Relaxed structures: P-3m1 BaMg2As2(0001) on F-43m GaSb(111)A

4 cells of BaMg2As2(0001) on 4 of GaSb(111)A, with [2-1-10] along [10-1]; the film is strained by −3.3% and −3.3% in the plane and +2.1% along its normal. The learned potential PET-MAD placed the film on the substrate, for up to three pairs of terminations. DFT then relaxed up to 6 Å on each side of the interface, with the rest of the substrate held and the rest of the film rigid, and the same atoms of each slab alone.

The interface (24 As, 12 Ba, 28 Ga, 24 Mg and 28 Sb atoms), relaxed in r2SCAN+rVV10:
116
Lattice="8.6404 0 0 -4.3202 7.4828 0 0 0 60.48" pbc="T T F"
Ga 6.496 1.234 6.924
Sb -2.151 6.231 8.04
Sb -0.083 2.436 8.307
Sb 4.427 2.434 8.301
Sb 2.173 6.338 8.307
Ga 2.172 3.735 8.881
Ga -2.151 3.876 9.228
Ga -4.188 7.411 9.229
Ga -0.111 7.408 9.226
Sb 2.162 3.74 11.695
Sb -2.159 3.747 11.868
Sb -4.312 7.479 11.867
Sb -0.005 7.479 11.866
Ga 2.16 1.247 12.702
Ga 6.48 1.247 12.702
Ga 0 4.989 12.702
Ga 4.32 4.989 12.702
Sb 2.16 1.247 15.347
Sb 6.48 1.247 15.347
Sb 0 4.989 15.347
Sb 4.32 4.989 15.347
Ga 0 2.494 16.229
Ga 4.32 2.494 16.229
Ga -2.16 6.236 16.229
Ga 2.16 6.236 16.229
Sb 0 2.494 18.875
Sb 4.32 2.494 18.875
Sb -2.16 6.236 18.875
Sb 2.16 6.236 18.875
Ga 0 0 19.757
Ga 4.32 0 19.757
Ga -2.16 3.741 19.757
Ga 2.16 3.741 19.757
Sb 0 0 22.402
Sb 4.32 0 22.402
Sb -2.16 3.741 22.402
Sb 2.16 3.741 22.402
Ga 2.16 1.247 23.284
Ga 6.48 1.247 23.284
Ga 0 4.989 23.284
Ga 4.32 4.989 23.284
Sb 2.136 1.241 25.914
Sb 6.496 1.231 25.917
Sb 4.306 4.999 25.914
Sb -0.022 4.995 25.962
Ga 4.318 2.486 26.701
Ga -0.005 2.497 26.833
Ga -2.192 6.244 26.842
Ga 2.15 6.228 26.835
Sb 4.333 2.468 29.337
Sb 0.01 2.264 29.482
Sb 2.354 6.329 29.485
Sb -2.469 6.394 29.494
Ga -2.091 3.801 30.12
Ga 2.104 3.762 30.134
Ga -0.037 7.359 30.121
Mg 1.922 1.101 31.843
Mg 6.663 1.105 31.832
Mg 4.3 5.208 31.849
Mg -0.023 4.965 31.995
As 4.292 0.015 32.699
As 2.168 3.7 32.7
As 6.423 3.7 32.699
As 4.289 7.462 33.108
Ba 4.298 2.47 34.889
Ba -0.025 2.494 34.961
Ba -2.167 6.202 34.96
Ba 2.115 6.202 34.961
As 2.138 1.223 37.11
As 6.458 1.223 37.11
As -0.023 4.964 37.11
As 4.298 4.964 37.11
Mg 2.137 3.717 37.932
Mg 6.457 3.717 37.932
Mg -0.023 7.458 37.932
Mg 4.297 7.458 37.932
Mg 2.137 1.223 39.834
Mg 6.457 1.223 39.834
Mg -0.023 4.964 39.834
Mg 4.297 4.964 39.834
As 2.138 3.717 40.657
As 6.458 3.717 40.657
As -0.023 7.458 40.657
As 4.298 7.458 40.657
Ba -0.022 2.47 42.827
Ba 4.298 2.47 42.827
Ba -2.183 6.212 42.827
Ba 2.138 6.212 42.827
As 2.138 1.223 44.998
As 6.458 1.223 44.998
As -0.023 4.964 44.998
As 4.298 4.964 44.998
Mg 2.137 3.717 45.821
Mg 6.457 3.717 45.821
Mg -0.023 7.458 45.821
Mg 4.297 7.458 45.821
Mg 2.137 1.223 47.722
Mg 6.457 1.223 47.722
Mg -0.023 4.964 47.722
Mg 4.297 4.964 47.722
As 2.138 3.717 48.545
As 6.458 3.717 48.545
As -0.023 7.458 48.545
As 4.298 7.458 48.545
Ba -0.021 2.474 50.702
Ba 4.299 2.474 50.702
Ba -2.181 6.216 50.702
Ba 2.139 6.216 50.702
As 2.134 1.222 52.937
As 6.454 1.222 52.937
As -0.026 4.963 52.937
As 4.294 4.963 52.937
Mg 2.133 3.717 53.588
Mg 6.453 3.717 53.588
Mg -0.027 7.459 53.588
Mg 4.293 7.459 53.588

The strained slab of P-3m1 BaMg2As2(0001) alone (24 As, 12 Ba and 24 Mg atoms), relaxed in r2SCAN+rVV10:
60
Lattice="8.6404 0 0 -4.3202 7.4828 0 0 0 34.56" pbc="T T F"
Mg 2.132 1.217 6.521
Mg 6.452 1.217 6.521
Mg -0.028 4.958 6.521
Mg 4.292 4.958 6.521
As 2.133 3.71 7.169
As 6.453 3.71 7.169
As -0.027 7.452 7.169
As 4.293 7.452 7.169
Ba -0.027 2.464 9.404
Ba 4.293 2.464 9.404
Ba -2.188 6.206 9.404
Ba 2.133 6.206 9.404
As 2.135 1.217 11.561
As 6.455 1.217 11.561
As -0.025 4.958 11.561
As 4.295 4.958 11.561
Mg 2.134 3.711 12.384
Mg 6.454 3.711 12.384
Mg -0.026 7.452 12.384
Mg 4.294 7.452 12.384
Mg 2.134 1.217 14.285
Mg 6.454 1.217 14.285
Mg -0.026 4.958 14.285
Mg 4.294 4.958 14.285
As 2.135 3.711 15.108
As 6.455 3.711 15.108
As -0.025 7.453 15.108
As 4.295 7.453 15.108
Ba -0.025 2.464 17.278
Ba 4.295 2.464 17.278
Ba -2.185 6.206 17.278
Ba 2.135 6.206 17.278
As 2.135 1.217 19.45
As 6.455 1.217 19.45
As -0.025 4.958 19.45
As 4.295 4.958 19.45
Mg 2.134 3.711 20.273
Mg 6.454 3.711 20.273
Mg -0.026 7.452 20.273
Mg 4.294 7.452 20.273
Mg 2.134 1.217 22.174
Mg 6.454 1.217 22.174
Mg -0.026 4.958 22.174
Mg 4.294 4.958 22.174
As 2.135 3.711 22.997
As 6.455 3.711 22.997
As -0.025 7.453 22.997
As 4.295 7.453 22.997
Ba -0.024 2.469 25.154
Ba 4.296 2.469 25.154
Ba -2.184 6.21 25.154
Ba 2.136 6.21 25.154
As 2.131 1.216 27.389
As 6.452 1.216 27.389
As -0.029 4.957 27.389
As 4.292 4.957 27.389
Mg 2.13 3.711 28.04
Mg 6.45 3.711 28.04
Mg -0.03 7.453 28.04
Mg 4.29 7.453 28.04

The interface (24 As, 12 Ba, 28 Ga, 24 Mg and 28 Sb atoms), relaxed in r2SCAN+rVV10:
116
Lattice="8.6404 0 0 -4.3202 7.4828 0 0 0 60.48" pbc="T T F"
Sb 4.328 2.41 6.696
Sb -2.087 6.268 6.701
Sb 2.109 6.266 6.706
Ga 2.681 4.026 7.924
Ga 5.975 4.029 7.923
Ga 4.331 6.895 7.926
Ga 0.008 7.478 7.898
Sb 0.008 0.006 10.518
Sb -2.148 3.733 10.518
Sb 2.162 3.735 10.519
Sb 0.007 7.478 10.545
Ga 2.177 1.242 11.413
Ga 6.477 1.24 11.412
Ga 0.006 4.994 11.412
Ga 4.328 4.988 11.427
Sb 2.16 1.247 14.07
Sb 6.48 1.247 14.07
Sb 0 4.989 14.07
Sb 4.32 4.989 14.07
Ga 0 2.494 14.952
Ga 4.32 2.494 14.952
Ga -2.16 6.236 14.952
Ga 2.16 6.236 14.952
Sb 0 2.494 17.597
Sb 4.32 2.494 17.597
Sb -2.16 6.236 17.597
Sb 2.16 6.236 17.597
Ga 0 0 18.479
Ga 4.32 0 18.479
Ga -2.16 3.741 18.479
Ga 2.16 3.741 18.479
Sb 0 0 21.125
Sb 4.32 0 21.125
Sb -2.16 3.741 21.125
Sb 2.16 3.741 21.125
Ga 2.16 1.247 22.007
Ga 6.48 1.247 22.007
Ga 0 4.989 22.007
Ga 4.32 4.989 22.007
Sb 2.16 1.247 24.652
Sb 6.48 1.247 24.652
Sb 0 4.989 24.652
Sb 4.32 4.989 24.652
Ga -0.003 2.499 25.496
Ga -2.164 6.237 25.486
Ga 2.159 6.237 25.463
Ga 4.314 2.498 25.678
Sb 0.009 2.44 28.124
Sb -2.232 6.263 28.115
Sb 2.317 6.313 28.079
Sb 4.355 2.522 28.47
Ga 0.024 7.347 28.925
Ga 2.046 3.846 28.994
Ga -2 3.834 29.142
Ga 0.049 0.048 29.333
Sb 0.245 5.229 30.865
Mg 0.056 0.067 31.949
Mg 4.261 0.296 32.129
Mg 2.294 3.598 32.122
Mg -2.107 3.766 32.068
As 2.087 6.237 32.792
As -2.094 6.304 32.94
As 0.06 2.517 33.003
As 4.435 2.622 33.038
Ba 2.214 1.298 35.146
Ba 6.541 1.285 35.115
Ba 0.032 5.029 35.105
Ba 4.368 5.071 35.108
As 0.05 0.049 37.285
As 4.371 0.049 37.285
As -2.11 3.791 37.285
As 2.211 3.791 37.285
Mg 0.05 2.543 38.108
Mg 4.37 2.543 38.108
Mg -2.11 6.285 38.108
Mg 2.21 6.285 38.108
Mg 0.05 0.05 40.01
Mg 4.37 0.05 40.01
Mg -2.11 3.791 40.01
Mg 2.21 3.791 40.01
As 0.05 2.544 40.832
As 4.371 2.544 40.832
As -2.11 6.285 40.832
As 2.211 6.285 40.832
Ba 2.211 1.297 43.002
Ba 6.531 1.297 43.002
Ba 0.051 5.038 43.002
Ba 4.371 5.038 43.002
As 0.05 0.049 45.174
As 4.371 0.049 45.174
As -2.11 3.791 45.174
As 2.211 3.791 45.174
Mg 0.05 2.543 45.997
Mg 4.37 2.543 45.997
Mg -2.11 6.285 45.997
Mg 2.21 6.285 45.997
Mg 0.05 0.05 47.898
Mg 4.37 0.05 47.898
Mg -2.11 3.791 47.898
Mg 2.21 3.791 47.898
As 0.05 2.544 48.721
As 4.371 2.544 48.721
As -2.11 6.285 48.721
As 2.211 6.285 48.721
Ba 2.212 1.301 50.878
Ba 6.532 1.301 50.878
Ba 0.052 5.042 50.878
Ba 4.372 5.042 50.878
As 0.047 0.049 53.113
As 4.367 0.049 53.113
As -2.113 3.79 53.113
As 2.207 3.79 53.113
Mg 0.046 2.544 53.764
Mg 4.366 2.544 53.764
Mg -2.115 6.285 53.764
Mg 2.206 6.285 53.764
